Relaxed crystal structures

Bi2NiO5 (I4/mmm), relaxed in r2SCAN+U+rVV10:
{"group": "I4/mmm", "cell": {"a": 3.478, "c": 15.789}, "sites": [["Bi", "4e", 0, 0, 0.3394], ["Ni", "2a", 0, 0, 0], ["O", "2b", 0, 0, 0.5], ["O", "4d", 0, 0.5, 0.25], ["O", "4e", 0, 0, 0.1167]]}

Bi2NiO5 (Pbam), relaxed in r2SCAN+U+rVV10:
{"group": "Pbam", "cell": {"a": 7.469, "b": 9.073, "c": 6.269}, "sites": [["Bi", "4e", 0, 0, 0.2544], ["Bi", "4g", 0.1063, 0.3416, 0], ["Ni", "4h", 0.0824, 0.645, 0.5], ["O", "4f", 0, 0.5, 0.263], ["O", "4g", 0.1787, 0.0548, 0], ["O", "4h", 0.1691, 0.0721, 0.5], ["O", "8i", 0.1035, 0.7886, 0.2444]]}

Bi2NiO5 (P-1), relaxed in r2SCAN+U+rVV10:
{"group": "P-1", "cell": {"a": 5.345, "b": 8.361, "c": 7.331, "alpha": 46.81, "beta": 111, "gamma": 108.39}, "sites": [["Bi", "2i", 0.6018, 0.2192, -0.0186], ["Bi", "2i", 0.0832, 0.7671, 0.4456], ["Ni", "2i", 0.2058, 0.3879, 0.0249], ["O", "2i", 0.4124, 0.8835, 0.2209], ["O", "2i", 0.9754, 0.0972, 0.2169], ["O", "2i", 0.7705, 0.6515, 0.2263], ["O", "2i", 0.5815, 0.29, 0.2006], ["O", "2i", 0.1569, 0.4775, 0.2129]]}

Bi2NiO5 (Cc), relaxed in r2SCAN+U+rVV10:
{"group": "Cc", "cell": {"a": 13.175, "b": 5.24, "c": 7.403, "beta": 121.75}, "sites": [["Bi", "4a", 0, 0.0202, 0], ["Bi", "4a", 0.1909, 0.5316, 0.3197], ["Ni", "4a", 0.9119, 0.5242, 0.7544], ["O", "4a", 0.9076, 0.339, -0.005], ["O", "4a", 0.9956, 0.7988, 0.2387], ["O", "4a", 0.0757, 0.3273, 0.4755], ["O", "4a", 0.1706, 0.8366, 0.6889], ["O", "4a", 0.8365, 0.8523, 0.766]]}

Bi2NiO5 (C2/c), relaxed in r2SCAN+U+rVV10:
{"group": "C2/c", "cell": {"a": 5.322, "b": 15.742, "c": 10.778, "beta": 89.79}, "sites": [["Ni", "4e", 0, 0.0814, 0.25], ["Ni", "4e", 0, 0.2812, 0.25], ["Bi", "4e", 0, 0.4765, 0.25], ["Bi", "4e", 0, 0.6859, 0.25], ["Bi", "8f", -0.0058, 0.8783, 0.4601], ["O", "8f", 0.3482, 0.8779, 0.3564], ["O", "8f", 0.3245, 0.0804, 0.3494], ["O", "8f", 0.3169, 0.2762, 0.3599], ["O", "8f", 0.3286, 0.4902, 0.3583], ["O", "8f", 0.334, 0.6831, 0.3485]]}

Bi2NiO5 (P21/c), relaxed in r2SCAN+U+rVV10:
{"group": "P2_1/c", "cell": {"a": 6.332, "b": 5.316, "c": 13.344, "beta": 81.98}, "sites": [["Bi", "4e", 0.124, 0.7488, 0.1591], ["Bi", "4e", 0.418, 0.7487, 0.3655], ["Ni", "4e", 0.059, 0.2563, 0.0446], ["O", "4e", 0.8788, 0.5674, 0.0933], ["O", "4e", 0.1967, 0.9197, 0.017], ["O", "4e", 0.9436, 0.0905, 0.1919], ["O", "4e", 0.2967, 0.4326, 0.1024], ["O", "4e", 0.4002, 0.9023, 0.2098]]}

BiNiO3 (P-1), relaxed in r2SCAN+U+rVV10:
{"group": "P-1", "cell": {"a": 5.377, "b": 5.648, "c": 7.675, "alpha": 91.97, "beta": 90.01, "gamma": 91.31}, "sites": [["Bi", "2i", 0.0093, 0.0545, 0.2335], ["Bi", "2i", 0.512, 0.4399, 0.7258], ["Ni", "1d", 0.5, 0, 0], ["Ni", "1c", 0, 0.5, 0], ["Ni", "1f", 0.5, 0, 0.5], ["Ni", "1g", 0, 0.5, 0.5], ["O", "2i", 0.8584, 0.4667, 0.2503], ["O", "2i", 0.393, 0.0764, 0.7575], ["O", "2i", 0.832, 0.1743, 0.967], ["O", "2i", 0.319, 0.3321, 0.0821], ["O", "2i", 0.2133, 0.772, 0.4146], ["O", "2i", 0.6719, 0.6866, 0.5449]]}

Bi2NiO5 (P-1), relaxed in r2SCAN+U+rVV10:
{"group": "P-1", "cell": {"a": 5.292, "b": 5.626, "c": 27.3, "alpha": 87.3, "beta": 90.46, "gamma": 90.23}, "sites": [["Ni", "1d", 0.5, 0, 0], ["Ni", "1c", 0, 0.5, 0], ["Ni", "2i", 0.5011, 0.9467, 0.1413], ["Ni", "2i", 0.004, 0.4498, 0.1411], ["Ni", "2i", 0.4986, 0.9072, 0.2883], ["Bi", "2i", 0.0107, 0.0316, 0.0664], ["Bi", "2i", 0.4839, 0.5311, 0.0774], ["Bi", "2i", 0.994, 0.8786, 0.2145], ["Bi", "2i", 0.5367, 0.3534, 0.2087], ["Bi", "2i", 0.0236, 0.4108, 0.2921], ["Bi", "2i", 0.5219, 0.4613, 0.3918], ["Bi", "2i", 0.9512, 0.9393, 0.3924], ["Bi", "1f", 0.5, 0, 0.5], ["Bi", "1g", 0, 0.5, 0.5], ["O", "2i", 0.8273, 0.1835, 0.9894], ["O", "2i", 0.3209, 0.3204, 0.0231], ["O", "2i", 0.8623, 0.4444, 0.0707], ["O", "2i", 0.6056, 0.8972, 0.0692], ["O", "2i", 0.2093, 0.7347, 0.1187], ["O", "2i", 0.6754, 0.6244, 0.1558], ["O", "2i", 0.7964, 0.1617, 0.1614], ["O", "2i", 0.3281, 0.2671, 0.1281], ["O", "2i", 0.1561, 0.4622, 0.2127], ["O", "2i", 0.3994, -0.0045, 0.214], ["O", "2i", 0.8036, 0.1324, 0.2619], ["O", "2i", 0.6958, 0.6037, 0.2581], ["O", "2i", 0.1504, 0.7576, 0.2959], ["O", "2i", 0.358, 0.2396, 0.3031], ["O", "2i", 0.8679, 0.3206, 0.3586], ["O", "2i", 0.6363, 0.8001, 0.3528], ["O", "2i", 0.6701, 0.1101, 0.4339], ["O", "2i", 0.8116, 0.6112, 0.4357], ["O", "2i", 0.298, 0.717, 0.4674], ["O", "2i", 0.1962, 0.217, 0.4684]]}

Bi2NiO5 (P21/c), relaxed in r2SCAN+U+rVV10:
{"group": "P2_1/c", "cell": {"a": 10.004, "b": 5.516, "c": 7.636, "beta": 100.88}, "sites": [["Bi", "4e", 0.2889, 0.756, 0.0501], ["Bi", "4e", 0.0985, 0.2701, 0.8848], ["Ni", "4e", 0.3725, 0.2445, 0.2415], ["O", "4e", 0.3278, 0.3951, 0.9814], ["O", "4e", 0.5431, 0.4282, 0.3194], ["O", "4e", 0.2679, 0.5591, 0.2972], ["O", "4e", 0.1868, 0.0736, 0.1379], ["O", "4e", 0.085, 0.6528, 0.9534]]}

Bi2NiO5 (P21/c), relaxed in r2SCAN+U+rVV10:
{"group": "P2_1/c", "cell": {"a": 10.402, "b": 5.316, "c": 7.596, "beta": 101.95}, "sites": [["Ni", "4e", 0.2652, 0.7666, 0.0506], ["Bi", "4e", 0.0714, 0.2618, 0.8942], ["Bi", "4e", 0.3734, 0.2667, 0.2626], ["O", "4e", 0.3461, 0.4248, 0.9964], ["O", "4e", 0.5606, 0.4307, 0.3421], ["O", "4e", 0.2629, 0.5737, 0.3], ["O", "4e", 0.1863, 0.0888, 0.1447], ["O", "4e", 0.0817, 0.6572, 0.943]]}

Bi2NiO5 (P-1), relaxed in r2SCAN+U+rVV10:
{"group": "P-1", "cell": {"a": 5.284, "b": 5.68, "c": 6.894, "alpha": 86.11, "beta": 69.2, "gamma": 90.97}, "sites": [["Ni", "1d", 0.5, 0, 0], ["Ni", "1c", 0, 0.5, 0], ["Bi", "2i", 0.3399, 0.5366, 0.309], ["Bi", "2i", 0.8927, 0.052, 0.2796], ["O", "2i", 0.1447, 0.8152, 0.0649], ["O", "2i", 0.2575, 0.284, 0.0836], ["O", "2i", 0.74, 0.4054, 0.3071], ["O", "2i", 0.5157, 0.9275, 0.2964], ["O", "2i", 0.9453, 0.7792, 0.4953]]}

Bi2NiO5 (Pna21), relaxed in r2SCAN+U+rVV10:
{"group": "Pna2_1", "cell": {"a": 5.759, "b": 5.465, "c": 12.699}, "sites": [["Ni", "4a", 0.8125, 0.0034, 0], ["Bi", "4a", 0.1863, 0.0031, 0.1742], ["Bi", "4a", 0.7381, 0.9741, 0.3669], ["O", "4a", 0.1459, 0.8325, 0.0251], ["O", "4a", 0.5359, 0.2089, 0.9623], ["O", "4a", 0.8377, 0.1467, 0.1488], ["O", "4a", 0.4676, 0.7975, 0.2285], ["O", "4a", 0.1493, 0.0981, 0.3366]]}

Bi2NiO5 (P1), relaxed in r2SCAN+U+rVV10:
{"group": "P1", "cell": {"a": 5.306, "b": 5.649, "c": 33.728, "alpha": 88.43, "beta": 85.39, "gamma": 89.87}, "sites": [["Ni", "1a", 0.5, 0, 0], ["Ni", "1a", -0.007, 0.5039, 0.0012], ["Ni", "1a", 0.4298, 0.9641, 0.1143], ["Ni", "1a", 0.9351, 0.46, 0.1143], ["Ni", "1a", 0.3786, 0.9326, 0.228], ["Ni", "1a", 0.889, 0.4391, 0.2279], ["Ni", "1a", 0.3187, 0.8908, 0.3426], ["Ni", "1a", 0.8256, 0.3903, 0.3428], ["Ni", "1a", 0.2675, 0.8647, 0.4568], ["Ni", "1a", 0.7745, 0.3718, 0.4563], ["Bi", "1a", 0.976, 0.032, 0.0541], ["Bi", "1a", 0.4514, 0.538, 0.064], ["Bi", "1a", 0.8962, 0.8903, 0.1737], ["Bi", "1a", 0.4408, 0.3746, 0.1728], ["Bi", "1a", 0.8616, 0.9617, 0.285], ["Bi", "1a", 0.3409, 0.4642, 0.2923], ["Bi", "1a", 0.7765, 0.8329, 0.4019], ["Bi", "1a", 0.3277, 0.3083, 0.4014], ["Bi", "1a", 0.2339, 0.2247, 0.5253], ["Bi", "1a", 0.7414, 0.7251, 0.5259], ["Bi", "1a", 0.2154, 0.7824, 0.6091], ["Bi", "1a", 0.6714, 0.2814, 0.6094], ["Bi", "1a", 0.1509, 0.3368, 0.6968], ["Bi", "1a", 0.6449, 0.8371, 0.6968], ["Bi", "1a", 0.0788, 0.8858, 0.7811], ["Bi", "1a", 0.6293, 0.3857, 0.7809], ["Bi", "1a", 0.0589, 0.5143, 0.8721], ["Bi", "1a", 0.5557, 0.0149, 0.8725], ["Bi", "1a", 0.0034, 0.943, 0.947], ["Bi", "1a", 0.5436, 0.4498, 0.9486], ["O", "1a", 0.8154, 0.2011, 0.9887], ["O", "1a", 0.1719, 0.8239, 0.0047], ["O", "1a", 0.3241, 0.34, 0.0122], ["O", "1a", 0.7053, 0.7112, 0.9858], ["O", "1a", 0.8325, 0.4476, 0.057], ["O", "1a", 0.5673, 0.9094, 0.0568], ["O", "1a", 0.1434, 0.7481, 0.0947], ["O", "1a", 0.5879, 0.6323, 0.1248], ["O", "1a", 0.711, 0.1804, 0.1304], ["O", "1a", 0.2497, 0.2668, 0.0975], ["O", "1a", 0.0617, 0.4796, 0.1701], ["O", "1a", 0.296, 0.0199, 0.1714], ["O", "1a", 0.6936, 0.1447, 0.2132], ["O", "1a", 0.0395, 0.7683, 0.2347], ["O", "1a", 0.213, 0.2757, 0.2427], ["O", "1a", 0.5816, 0.6288, 0.2096], ["O", "1a", 0.7215, 0.3809, 0.2844], ["O", "1a", 0.456, 0.8319, 0.2837], ["O", "1a", 0.0336, 0.6784, 0.3234], ["O", "1a", 0.4802, 0.5587, 0.353], ["O", "1a", 0.609, 0.0992, 0.3571], ["O", "1a", 0.1427, 0.1979, 0.3271], ["O", "1a", 0.9508, 0.4146, 0.3993], ["O", "1a", 0.1821, 0.9498, 0.3995], ["O", "1a", 0.4703, 0.5729, 0.4366], ["O", "1a", 0.5751, 0.0954, 0.4387], ["O", "1a", 0.0958, 0.1931, 0.4697], ["O", "1a", 0.9247, 0.7003, 0.4688], ["O", "1a", 0.3954, 0.8797, 0.5111], ["O", "1a", 0.5925, 0.3843, 0.5109], ["O", "1a", 0.0315, 0.5064, 0.5523], ["O", "1a", 0.9163, 1.0064, 0.5526], ["O", "1a", 0.3589, 0.1319, 0.5815], ["O", "1a", 0.5588, 0.6325, 0.5819], ["O", "1a", 0.3515, 0.445, 0.6453], ["O", "1a", 0.4959, 0.9461, 0.6455], ["O", "1a", 0.9688, 1.0427, 0.6737], ["O", "1a", 0.8499, 0.5424, 0.6737], ["O", "1a", 0.3269, 0.6256, 0.7251], ["O", "1a", 0.4399, 0.126, 0.7252], ["O", "1a", 0.9543, 0.2345, 0.7511], ["O", "1a", 0.7852, 0.7353, 0.7512], ["O", "1a", 0.9429, 0.5409, 0.8151], ["O", "1a", 0.7309, 1.0401, 0.8156], ["O", "1a", 0.2317, 0.8435, 0.8571], ["O", "1a", 0.3917, 0.3377, 0.8552], ["O", "1a", 0.734, 0.7132, 0.8935], ["O", "1a", 0.8459, 0.2253, 0.8939], ["O", "1a", 0.1342, 0.536, 0.9338], ["O", "1a", 0.429, 0.0393, 0.9346]]}

Bi2NiO5 (P212121), relaxed in r2SCAN+U+rVV10:
{"group": "P2_12_12_1", "cell": {"a": 5.291, "b": 7.369, "c": 10.383}, "sites": [["Bi", "4a", 0.01, 0.075, 0.0621], ["Bi", "4a", 0.0152, 0.2283, 0.7362], ["Ni", "4a", 0.0116, 0.5802, 0.064], ["O", "4a", 0.1533, 0.5204, 0.8847], ["O", "4a", 0.1464, 0.1247, 0.2501], ["O", "4a", 0.1504, 0.5276, 0.6216], ["O", "4a", 0.1721, 0.8352, 0.4444], ["O", "4a", 0.1968, 0.8276, 0.0434]]}
